Relaxed surfaces of Au2As3 (C2/m)

Miller indices refer to the conventional cell with roughly a = 6.2 Å, b = 15.0 Å, c = 5.1 Å, beta = 108.7°. A slab's termination, or an adsorbate's site, needn't be the most stable one. Unless it was free, the lattice is the bulk crystal's, which may come from another functional.

A (111) slab (36 As and 24 Au atoms), relaxed in RPBE:
60
Lattice="9.3769 0 0 4.0001 16.0948 0 0 0 23.7695" pbc="T T F"
As 10.438 11.139 7.685
As 3.695 3.088 7.804
As 7.188 1.172 8.026
As 4.409 9.155 8.055
Au 8.131 10.971 8.503
Au 4.454 13.303 8.462
Au 1.337 2.939 8.57
As 8.24 3.329 8.59
Au 4.498 5.21 8.758
As 5.663 11.19 8.76
Au 11.036 13.282 8.789
As 10.506 7.393 8.883
As 7.858 15.443 8.919
As 4.965 1.542 9.221
As 11.587 9.601 9.248
Au 8.06 7.614 9.253
Au 5.404 15.765 9.334
As 5.556 7.365 9.412
As 12.214 15.444 9.456
Au 1.973 5.643 10.459
Au 8.684 13.745 10.564
As 7.809 3.476 11.012
As 1.682 1.519 11.223
As 8.341 9.648 11.156
As 5.12 11.466 11.182
Au 5.329 3.278 11.378
Au 12.004 11.328 11.478
As 2.878 3.691 11.83
Au 8.633 5.692 11.816
As 5.06 7.612 11.861
As 9.564 11.764 11.908
As 11.745 15.685 11.94
Au 5.991 13.684 11.954
Au 2.62 8.048 12.291
Au 5.295 0.004 12.392
As 8.941 1.763 12.547
As 9.503 7.91 12.588
As 6.283 9.729 12.613
As 6.815 15.9 12.757
Au 5.94 5.631 13.206
Au 12.65 13.734 13.31
As 2.41 3.932 14.314
Au 9.219 3.611 14.435
As 9.067 12.011 14.358
As 5.659 1.74 14.549
As 3.036 9.775 14.522
Au 6.564 11.763 14.517
As 6.766 3.933 14.85
As 4.117 11.984 14.886
Au 3.588 6.094 14.98
As 8.961 8.186 15.01
Au 10.126 14.166 15.011
Au 9.287 0.343 15.2
As 6.384 16.047 15.18
Au 10.17 6.073 15.307
Au 6.493 8.405 15.266
As 3.436 2.11 15.743
As 10.215 10.222 15.715
As 6.928 0.194 15.966
As 4.186 8.237 16.085

A (111) slab with CO2H added as an adsorbate (36 As, 24 Au, 1 C, 1 H and 2 O atoms), relaxed in RPBE with the first 33 atoms held:
64
Lattice="9.3769 0 0 4.0001 16.0948 0 0 0 23.7695" pbc="T T F"
As 10.438 11.139 6.435
As 3.695 3.088 6.554
As 7.188 1.172 6.776
As 4.409 9.155 6.805
Au 4.454 13.303 7.212
Au 1.337 2.939 7.32
As 8.24 3.329 7.34
Au 8.131 10.971 7.253
Au 4.498 5.21 7.508
As 5.663 11.19 7.51
Au 11.036 13.282 7.539
As 10.506 7.393 7.633
As 7.858 15.443 7.669
As 4.965 1.542 7.971
Au 8.06 7.614 8.003
As 11.587 9.601 7.998
Au 5.404 15.765 8.084
As 5.556 7.365 8.162
As 12.214 15.444 8.206
Au 1.973 5.643 9.209
Au 8.684 13.745 9.314
As 7.809 3.476 9.762
As 8.341 9.648 9.906
As 5.12 11.466 9.932
As 1.682 1.519 9.973
Au 5.329 3.278 10.128
Au 12.004 11.328 10.228
As 2.878 3.691 10.58
Au 8.633 5.692 10.566
As 5.06 7.612 10.611
As 9.564 11.764 10.658
Au 5.991 13.684 10.704
As 11.745 15.685 10.69
Au 2.616 8.011 10.993
Au 5.291 0 11.149
As 8.937 1.768 11.292
As 9.512 7.91 11.326
As 6.267 9.725 11.358
As 6.809 15.9 11.506
Au 5.948 5.647 11.962
Au 12.683 13.872 12.203
As 2.407 3.955 13.065
As 9.135 11.995 13.127
Au 9.209 3.618 13.181
As 5.644 1.759 13.291
As 3.069 9.776 13.27
Au 6.673 11.79 13.384
As 6.758 3.949 13.609
Au 3.641 6.118 13.737
As 4.205 12.041 13.689
As 8.996 8.177 13.758
Au 10.117 14.187 13.775
As 6.385 16.062 13.931
Au 9.276 0.36 13.956
Au 10.236 6.072 14.018
Au 6.53 8.394 14.043
As 3.424 2.13 14.496
As 10.263 10.198 14.497
As 6.903 0.224 14.73
As 4.219 8.26 14.871
H 4.113 14.248 15.387
C 3.905 12.349 15.726
O 4.019 13.629 16.147
O 3.699 11.435 16.483

A (111) slab with CO2H added as an adsorbate (36 As, 24 Au, 1 C, 1 H and 2 O atoms), relaxed in RPBE with the first 33 atoms held:
64
Lattice="9.3769 0 0 4.0001 16.0948 0 0 0 23.7695" pbc="T T F"
As 10.438 11.139 6.435
As 3.695 3.088 6.554
As 7.188 1.172 6.776
As 4.409 9.155 6.805
Au 4.454 13.303 7.212
Au 1.337 2.939 7.32
As 8.24 3.329 7.34
Au 8.131 10.971 7.253
Au 4.498 5.21 7.508
As 5.663 11.19 7.51
Au 11.036 13.282 7.539
As 10.506 7.393 7.633
As 7.858 15.443 7.669
As 4.965 1.542 7.971
Au 8.06 7.614 8.003
As 11.587 9.601 7.998
Au 5.404 15.765 8.084
As 5.556 7.365 8.162
As 12.214 15.444 8.206
Au 1.973 5.643 9.209
Au 8.684 13.745 9.314
As 7.809 3.476 9.762
As 8.341 9.648 9.906
As 5.12 11.466 9.932
As 1.682 1.519 9.973
Au 5.329 3.278 10.128
Au 12.004 11.328 10.228
As 2.878 3.691 10.58
Au 8.633 5.692 10.566
As 5.06 7.612 10.611
As 9.564 11.764 10.658
Au 5.991 13.684 10.704
As 11.745 15.685 10.69
Au 2.616 8 10.999
Au 5.292 0 11.15
As 8.938 1.767 11.299
As 9.511 7.908 11.328
As 6.263 9.73 11.361
As 6.811 15.9 11.508
Au 5.949 5.646 11.961
Au 12.673 13.851 12.176
As 2.408 3.946 13.067
As 9.165 11.991 13.128
Au 9.211 3.614 13.183
As 3.085 9.741 13.247
As 5.644 1.751 13.3
Au 6.71 11.777 13.411
As 6.758 3.942 13.603
As 4.24 12.038 13.63
Au 3.632 6.107 13.74
As 9 8.177 13.759
Au 10.145 14.181 13.774
Au 9.275 0.35 13.94
As 6.374 16.053 13.93
Au 10.223 6.065 14.026
Au 6.532 8.374 14.04
As 3.42 2.117 14.496
As 10.292 10.19 14.486
As 6.918 0.217 14.724
As 4.221 8.243 14.875
O 3.711 12.613 15.384
O 5.226 11.316 16.533
C 4.348 12.154 16.481
H 3.936 12.671 17.374
